Relaxed surfaces of Ir2ZnAl (P4/mmm)

Miller indices refer to the conventional cell with roughly a = 3.0 Å, c = 6.1 Å. A slab's termination, or an adsorbate's site, needn't be the most stable one. Unless it was free, the lattice is the bulk crystal's, which may come from another functional.

A (001) slab (3 Al, 6 Ir and 3 Zn atoms), relaxed in r2SCAN with the first 6 atoms held:
12
Lattice="2.9898 0 0 0 2.9898 0 0 0 30.8271" pbc="T T F"
Ir 0 0 11.64
Zn 1.495 1.495 13.173
Ir 0 0 14.707
Al 1.495 1.495 16.18
Ir 0 0 17.654
Zn 1.495 1.495 19.187
Zn 1.495 1.495 7.22
Ir 0 0 8.663
Al 1.495 1.495 10.172
Ir 0 0 20.693
Al 1.495 1.495 22.201
Ir 0 0 23.553

A (102) slab (7 Al, 14 Ir and 7 Zn atoms), relaxed in r2SCAN:
28
Lattice="2.9898 0 0 0 8.4804 0 0 0 27.0828" pbc="T T F"
Zn 1.495 5.307 7.02
Al 1.495 1.084 7.186
Ir 0 3.164 7.262
Ir 0 7.468 7.272
Ir 0 1.076 9.319
Zn 1.495 3.216 9.321
Ir 0 5.351 9.314
Al 1.495 7.455 9.308
Zn 1.495 1.096 11.442
Ir 0 3.24 11.446
Al 1.495 5.338 11.4
Ir 0 7.434 11.397
Al 1.495 3.234 13.541
Ir 0 5.333 13.508
Zn 1.495 7.474 13.541
Ir 0 1.136 13.575
Ir 0 3.229 15.637
Zn 1.495 5.373 15.641
Al 1.495 1.13 15.682
Ir 0 7.514 15.686
Ir 0 1.117 17.769
Zn 1.495 3.252 17.762
Ir 0 5.392 17.764
Al 1.495 7.493 17.774
Ir 0 3.305 19.82
Ir 0 7.48 19.811
Al 1.495 5.384 19.897
Zn 1.495 1.161 20.063

A (110) slab (7 Al, 14 Ir and 7 Zn atoms), relaxed in r2SCAN:
28
Lattice="4.2282 0 0 0 6.0135 0 0 0 27.0046" pbc="T T F"
Zn 0 0 7.02
Al 0 3.007 7.133
Ir 2.114 1.537 7.242
Ir 2.114 4.477 7.242
Zn 2.114 0 9.276
Ir 0 1.53 9.288
Al 2.114 3.007 9.284
Ir 0 4.484 9.288
Zn 0 0 11.392
Ir 2.114 1.532 11.388
Al 0 3.007 11.38
Ir 2.114 4.482 11.388
Zn 2.114 0 13.502
Ir 0 1.537 13.502
Al 2.114 3.007 13.502
Ir 0 4.477 13.502
Zn 0 0 15.613
Ir 2.114 1.532 15.617
Al 0 3.007 15.624
Ir 2.114 4.482 15.617
Zn 2.114 0 17.728
Ir 0 1.53 17.717
Al 2.114 3.007 17.72
Ir 0 4.484 17.717
Ir 2.114 1.537 19.763
Ir 2.114 4.477 19.763
Al 0 3.007 19.871
Zn 0 0 19.985

A (103) slab (14 Al, 28 Ir and 14 Zn atoms), relaxed in r2SCAN:
56
Lattice="2.9898 0 0 0 21.5974 0 0 0 25.9745" pbc="T T F"
Zn 1.495 20.559 7.186
Ir 0 0.977 7.666
Ir 0 11.713 7.796
Al 1.495 3.012 7.996
Al 1.495 13.71 8.084
Ir 0 5.01 8.505
Ir 0 15.707 8.511
Zn 1.495 7.143 8.649
Zn 1.495 17.836 8.601
Ir 0 19.903 9.197
Ir 0 9.183 9.288
Al 1.495 0.453 9.631
Al 1.495 11.224 9.724
Ir 0 2.531 10.088
Ir 0 13.291 10.171
Zn 1.495 4.611 10.536
Zn 1.495 15.392 10.554
Ir 0 6.706 10.913
Ir 0 17.496 10.898
Al 1.495 8.749 11.283
Al 1.495 19.536 11.266
Ir 0 0.01 11.655
Ir 0 10.815 11.765
Zn 1.495 2.114 12.138
Zn 1.495 12.902 12.234
Ir 0 4.203 12.623
Ir 0 14.998 12.64
Al 1.495 6.265 12.987
Al 1.495 17.063 12.987
Ir 0 19.129 13.335
Ir 0 8.326 13.352
Zn 1.495 21.225 13.741
Zn 1.495 10.415 13.837
Ir 0 1.714 14.21
Ir 0 12.52 14.32
Al 1.495 3.781 14.691
Al 1.495 14.591 14.709
Ir 0 5.824 15.062
Ir 0 16.631 15.077
Zn 1.495 7.919 15.439
Zn 1.495 18.735 15.421
Ir 0 20.836 15.804
Ir 0 9.999 15.887
Al 1.495 1.305 16.251
Al 1.495 12.076 16.343
Ir 0 3.346 16.687
Ir 0 14.224 16.777
Zn 1.495 5.387 17.325
Zn 1.495 16.291 17.374
Ir 0 7.519 17.469
Ir 0 18.42 17.464
Al 1.495 20.417 17.891
Al 1.495 9.517 17.979
Ir 0 0.817 18.178
Ir 0 11.553 18.309
Zn 1.495 13.568 18.789
